Relaxed crystal structures

U2Ir3Al (R-3m), relaxed in r2SCAN:
{"group": "R-3m", "cell": {"a": 5.591, "c": 11.609}, "sites": [["U", "6c", 0, 0, 0.385], ["Ir", "9d", 0.5, 0, 0.5], ["Al", "3a", 0, 0, 0]]}
